Relaxed structures: Ia-3 Dy2O3(110) on Ia-3 In2O3(110)

1 cell of Dy2O3(110) on 1 of In2O3(110), with [1-1-1] along [1-1-1]; the film is strained by −4.0% and −4.0% in the plane and +3.8% along its normal. The learned potential PET-MAD placed the film on the substrate, for up to three pairs of terminations. DFT then relaxed up to 6 Å on each side of the interface, with the rest of the substrate held and the rest of the film rigid, and the same atoms of each slab alone.

The interface (Dy40In48O132), relaxed in r2SCAN+rVV10:
220
Lattice="8.7904 0 0 -2.9301 8.2877 0 0 0 53.76" pbc="T T F"
O 0.902 1.306 7.188
O 0.32 7.02 7.18
O 5.418 1.057 7.288
In 4.798 3.086 7.404
O 6.845 3.385 7.434
O 3.664 4.838 7.358
In 7.545 1.299 7.488
In 1.691 5.518 7.454
O 5 7.516 7.478
In -1.684 7.495 7.626
In 4.213 0.156 8.805
O 0.865 4.147 8.769
O 3.604 2.319 8.925
In 4.423 6.233 9.045
In 1.469 2.082 9.103
O 6.551 5.867 9.056
O 2.29 6.598 9.2
In -1.246 4.022 9.352
O 2.134 0.012 9.455
O -0.659 1.901 9.486
O 5.002 0.757 10.745
In 1.678 5.042 10.689
O 5.015 7.529 10.749
O 3.889 4.952 10.764
In -1.663 6.976 10.915
In 4.196 2.835 10.952
O 6.278 3.258 11.016
O 1.969 2.919 11.079
O -0.416 5.165 11.066
In 7.112 1.171 11.176
O 1.973 6.181 12.442
O -0.69 8.175 12.379
In 4.199 6.355 12.461
O -0.429 2.224 12.638
In 4.395 0 12.702
In -1.465 4.144 12.702
O 6.29 6.064 12.766
In 1.661 1.933 12.943
O 6.55 0.113 13.025
O 3.887 2.107 12.961
O 6.29 3.129 14.333
O 3.887 5.387 14.336
In -1.269 7.113 14.256
O -0.429 5.049 14.396
In 7.522 1.314 14.496
In 1.661 5.458 14.496
O 1.973 3.35 14.596
O 0.853 0.757 14.66
In 4.199 3.247 14.737
O 0.853 7.533 14.656
In 7.129 4.283 16.05
O -2.24 6.439 16.031
O 3.783 8.286 15.967
O 3.62 1.735 16.227
In 1.465 2.072 16.291
In 4.395 6.216 16.291
O -0.69 2.408 16.354
In 1.661 8.149 16.531
O 5.007 4.146 16.614
O 2.24 5.992 16.55
In 7.522 0.897 17.844
O 2.077 3.387 17.921
O -0.853 4.899 17.925
O 0.957 0.794 17.985
In 4.199 2.83 18.085
In -1.662 6.974 18.085
O 5.431 1.015 18.248
O 4.903 7.044 18.245
O 0.429 7.383 18.185
In 1.269 5.319 18.326
O 7.833 2.037 19.62
In 1.269 2.211 19.639
O 5.17 4.031 19.556
O 2.501 6.368 19.816
In 4.395 0 19.879
O 3.36 1.92 19.943
In -1.465 4.144 19.879
In 4.592 6.077 20.12
O -1.973 6.25 20.139
O 0.69 4.257 20.203
In 4.592 2.969 21.433
O 0.957 1.243 21.514
O 0.429 7.272 21.51
O 5.431 0.905 21.574
In 7.522 1.314 21.674
In 1.661 5.458 21.674
O 6.713 3.389 21.833
O 3.783 4.901 21.837
O 4.903 7.494 21.773
In -1.661 7.391 21.914
O 0.828 4.15 23.127
In 4.181 0.142 23.197
O 3.596 2.297 23.178
In 1.455 2.071 23.448
O 6.557 5.869 23.405
In 4.398 6.221 23.467
O 2.244 6.563 23.496
O 8.1 1.848 23.734
In -1.273 3.995 23.738
O -0.863 8.276 23.814
O 4.986 0.778 25.031
In 1.656 5.068 24.967
O 3.896 4.944 25.138
O 5 7.532 25.096
In 4.222 2.853 25.218
O 1.979 2.948 25.348
In -1.691 6.941 25.274
O 6.321 3.195 25.413
In 7.133 1.16 25.517
O -0.431 5.117 25.477
O 1.923 6.167 26.723
In 4.188 6.362 26.839
O -0.857 8.284 26.795
In 1.397 8.281 26.924
O 6.271 5.967 27.035
O -0.39 2.16 27.104
In 1.7 2.061 27.192
In 7.284 4.1 27.154
O 6.428 0.098 27.287
O 3.888 2.13 27.255
O 3.762 5.332 28.649
Dy -1.328 7.166 28.697
O 6.321 3.118 28.803
Dy 1.546 5.372 28.844
O 0.926 7.556 28.854
Dy 7.373 1.162 28.991
O -0.646 5.107 29.012
O 1.871 3.091 29.057
Dy 4.225 3.272 29.196
O 5.478 7.586 29.262
Dy 4.241 6.464 30.617
O -0.493 2.219 30.745
O 6.302 0.297 30.783
Dy 7.195 4.068 30.827
O -1.023 8.184 30.764
O 2.057 5.961 30.949
Dy 1.245 8.129 30.925
O 3.868 2.011 30.986
O 5.067 4.482 31.02
Dy 1.627 2.082 31.142
Dy 7.456 1.022 32.544
O -0.76 5.31 32.45
O 5.091 7.074 32.601
O 2.219 3.517 32.737
Dy 4.412 3.252 32.807
Dy -1.469 7.388 32.815
O 6.598 2.983 32.863
O 0.787 1.189 33.123
Dy 1.349 5.465 33.08
O 0.762 7.677 33.069
Dy 7.174 4.393 34.474
O 6.718 0.491 34.61
O 3.771 1.988 34.592
O 4.914 4.495 34.633
Dy 1.637 2.438 34.748
Dy 4.622 6.66 34.749
O 0.502 4.301 34.907
O 2.484 6.213 34.866
O -1.893 6.58 34.889
Dy 4.564 0.019 35.027
O 0.735 1.218 36.367
Dy 4.593 3.183 36.415
O 6.878 3.377 36.459
O 0.485 7.281 36.624
Dy 7.335 1.174 36.689
Dy 1.474 5.316 36.69
O 2.465 3.352 36.757
O 4.861 7.256 36.919
O 5.146 1.128 37.011
Dy -1.643 7.452 36.964
Dy 1.316 2.325 38.352
O 4.844 4.054 38.491
O 0.465 4.421 38.513
O 2.447 6.333 38.473
Dy 7.118 3.974 38.629
Dy 1.314 8.196 38.63
O -1.964 6.139 38.746
O 2.11 0.358 38.788
O 7.952 1.855 38.769
Dy 4.568 6.243 38.906
O 5.093 1.166 40.248
O 2.174 2.941 40.34
Dy 1.595 5.16 40.295
O 5.155 7.667 40.503
Dy 4.404 3.246 40.57
O 0.73 7.111 40.639
Dy -1.452 7.388 40.571
Dy 7.213 1.33 40.844
O 6.637 3.55 40.799
O 3.717 5.325 40.892
Dy 4.253 0.271 42.243
O -2.105 6.128 42.338
O 1.985 0.365 42.371
O 0.84 4.634 42.359
Dy 1.696 2.521 42.501
Dy 4.548 6.585 42.519
O -0.447 2.077 42.641
O 6.372 0.174 42.68
O 3.985 2.465 42.688
Dy -1.306 4.151 42.764
Dy -1.297 7.34 44.149
O 3.644 5.35 44.164
O 0.994 7.518 44.201
O 6.355 3.156 44.438
Dy 1.454 5.304 44.461
O 5.373 7.472 44.505
Dy 7.343 1.159 44.557
O 1.899 3.062 44.689
O -0.738 5.289 44.749
Dy 4.216 3.289 44.86
O 6.238 0.19 46.12
Dy 4.121 6.444 46.061
Dy 7.159 4.095 46.25
O -1.056 8.195 46.191
Dy 1.23 8.083 46.32
O -0.498 2.311 46.358
Dy 1.617 1.957 46.535
O 3.766 1.963 46.525
O 1.976 5.979 46.487
O 5.168 4.643 46.566
